Relaxed structures: Cr(110) on LiTaO3(11−20) (lithium niobate structure)

The metal film is strained to fit the substrate, and the learned potential PET-MAD placed it. DFT then relaxed the substrate's upper half and the film's two nearest planes, with the rest of the film rigid.

The substrate's slab alone (24 Li, 72 O and 24 Ta atoms), relaxed in r2SCAN+rVV10:
120
Lattice="-7.4793 0 0 -1.4441 -16.3048 0 0 0 28.8764" pbc="T T F"
Li -7.665 -12.388 5.5
Li -7.184 -6.953 5.5
Li -6.702 -1.518 5.5
O -6.91 -16.159 5.868
O -6.428 -10.723 5.868
O -5.947 -5.289 5.868
O -8.649 -13.94 6.185
O -8.168 -8.505 6.185
O -7.687 -3.07 6.185
O -1.536 -11.419 6.548
O -1.054 -5.984 6.548
O -0.573 -0.55 6.548
Ta -8.109 -15.585 7.097
O -4.186 -12.823 7.128
Ta -7.628 -10.15 7.097
O -3.704 -7.388 7.128
Ta -7.146 -4.715 7.097
O -3.223 -1.953 7.128
Li -4.997 -11.136 7.16
Li -4.516 -5.701 7.16
Li -4.035 -0.266 7.16
Ta -2.41 -12.964 7.436
Ta -1.928 -7.529 7.436
Ta -1.447 -2.094 7.436
O -2.356 -14.774 8.319
O -6.76 -11.593 8.332
O -1.874 -9.339 8.319
O -6.279 -6.158 8.332
O -1.393 -3.904 8.319
O -5.798 -0.723 8.332
Li -5.741 -13.279 8.436
Li -5.259 -7.844 8.436
Li -4.778 -2.409 8.436
O -7.192 -14.503 8.541
O -6.71 -9.068 8.541
O -6.229 -3.633 8.541
O -2.088 -12.131 9.078
O -1.607 -6.696 9.078
O -1.125 -1.261 9.078
O -4.853 -15.827 9.152
O -4.372 -10.392 9.152
O -3.891 -4.957 9.152
Ta -6.779 -16.012 9.916
Ta -3.113 -15.776 9.919
Ta -6.298 -10.577 9.916
Ta -2.632 -10.341 9.919
Ta -5.816 -5.142 9.916
Ta -2.151 -4.906 9.919
Li -8.604 -13.623 9.97
Li -8.123 -8.188 9.97
Li -7.641 -2.754 9.97
O -8.581 -15.787 10.551
O -8.1 -10.352 10.551
O -7.619 -4.917 10.551
O -3.24 -14.126 10.812
O -2.759 -8.691 10.812
O -2.277 -3.256 10.812
O -5.911 -12.138 10.91
O -5.43 -6.703 10.91
O -4.948 -1.268 10.91
O -6.126 -14.891 11.465
O -3.079 -11.374 11.518
O -5.645 -9.456 11.465
O -2.598 -5.939 11.518
O -5.164 -4.021 11.465
O -2.116 -0.504 11.518
O -8.327 -13.051 11.838
O -7.846 -7.616 11.838
O -7.364 -2.181 11.838
Li -4.86 -11.042 12.311
Li -4.378 -5.607 12.311
Li -3.897 -0.172 12.311
Li -8.355 -10.903 12.387
Li -7.874 -5.468 12.387
Li -7.392 -0.033 12.387
Ta -6.536 -13.374 12.514
Ta -2.8 -13.06 12.47
Ta -6.055 -7.939 12.514
Ta -2.318 -7.625 12.47
Ta -5.573 -2.504 12.514
Ta -1.837 -2.19 12.47
O -4.609 -13.105 13.118
O -4.128 -7.67 13.118
O -3.647 -2.235 13.118
O -2.352 -14.854 13.286
O -6.66 -11.449 13.347
O -1.87 -9.419 13.286
O -6.179 -6.014 13.347
O -1.389 -3.984 13.286
O -5.698 -0.58 13.347
O -2.184 -12.046 13.993
O -1.703 -6.611 13.993
O -1.221 -1.176 13.993
O -7.033 -14.178 14.15
O -6.551 -8.743 14.15
O -6.07 -3.308 14.15
O -4.818 -15.643 14.923
Ta -2.852 -15.571 14.926
O -4.336 -10.208 14.923
Ta -2.371 -10.136 14.926
O -3.855 -4.774 14.923
Ta -1.889 -4.701 14.926
Ta -6.77 -16.183 15.025
Ta -6.289 -10.748 15.025
Ta -5.808 -5.313 15.025
Li -8.602 -13.118 15.246
Li -8.12 -7.683 15.246
Li -7.639 -2.248 15.246
Li -4.684 -13.47 15.277
Li -4.203 -8.035 15.277
Li -3.721 -2.6 15.277
O -8.59 -16.071 15.699
O -8.108 -10.636 15.699
O -7.627 -5.201 15.699
O -2.848 -13.999 15.828
O -2.367 -8.564 15.828
O -1.885 -3.129 15.828
O -5.876 -12.21 15.952
O -5.394 -6.776 15.952
O -4.913 -1.341 15.952

The strained film alone (80 Cr atoms), relaxed in r2SCAN+rVV10:
80
Lattice="-7.4793 0 0 -1.4441 -16.3048 0 0 0 28.8764" pbc="T T F"
Cr -4.527 -16.039 18.149
Cr -7.073 -15.223 18.149
Cr -2.139 -14.408 18.149
Cr -4.684 -13.593 18.149
Cr -7.23 -12.778 18.149
Cr -2.296 -11.962 18.149
Cr -4.842 -11.147 18.149
Cr -7.387 -10.332 18.149
Cr -2.454 -9.517 18.149
Cr -4.999 -8.701 18.149
Cr -7.545 -7.886 18.149
Cr -2.611 -7.071 18.149
Cr -5.157 -6.256 18.149
Cr -7.702 -5.44 18.149
Cr -2.768 -4.625 18.149
Cr -5.314 -3.81 18.149
Cr -0.38 -2.995 18.149
Cr -2.926 -2.18 18.149
Cr -5.471 -1.364 18.149
Cr -0.537 -0.549 18.149
Cr -8.267 -16.039 20.236
Cr -3.333 -15.223 20.236
Cr -5.879 -14.408 20.236
Cr -8.424 -13.593 20.236
Cr -3.491 -12.778 20.236
Cr -6.036 -11.962 20.236
Cr -1.102 -11.147 20.236
Cr -3.648 -10.332 20.236
Cr -6.193 -9.517 20.236
Cr -1.26 -8.701 20.236
Cr -3.805 -7.886 20.236
Cr -6.351 -7.071 20.236
Cr -1.417 -6.256 20.236
Cr -3.963 -5.441 20.236
Cr -6.508 -4.625 20.236
Cr -1.574 -3.81 20.236
Cr -4.12 -2.995 20.236
Cr -6.665 -2.18 20.236
Cr -1.732 -1.364 20.236
Cr -4.277 -0.549 20.236
Cr -4.527 -16.039 22.326
Cr -7.073 -15.223 22.326
Cr -2.139 -14.408 22.326
Cr -4.685 -13.593 22.326
Cr -7.23 -12.778 22.326
Cr -2.297 -11.963 22.326
Cr -4.842 -11.147 22.326
Cr -7.388 -10.332 22.326
Cr -2.454 -9.517 22.326
Cr -4.999 -8.702 22.326
Cr -7.545 -7.886 22.326
Cr -2.611 -7.071 22.326
Cr -5.157 -6.256 22.326
Cr -7.702 -5.441 22.326
Cr -2.768 -4.625 22.326
Cr -5.314 -3.81 22.326
Cr -0.38 -2.995 22.326
Cr -2.926 -2.18 22.326
Cr -5.471 -1.364 22.326
Cr -0.538 -0.549 22.326
Cr -8.267 -16.039 24.409
Cr -3.333 -15.223 24.409
Cr -5.879 -14.408 24.409
Cr -8.424 -13.593 24.409
Cr -3.491 -12.778 24.409
Cr -6.036 -11.963 24.409
Cr -1.102 -11.147 24.409
Cr -3.648 -10.332 24.409
Cr -6.194 -9.517 24.409
Cr -1.26 -8.702 24.409
Cr -3.805 -7.886 24.409
Cr -6.351 -7.071 24.409
Cr -1.417 -6.256 24.409
Cr -3.963 -5.441 24.409
Cr -6.508 -4.625 24.409
Cr -1.574 -3.81 24.409
Cr -4.12 -2.995 24.409
Cr -6.666 -2.18 24.409
Cr -1.732 -1.364 24.409
Cr -4.277 -0.549 24.409
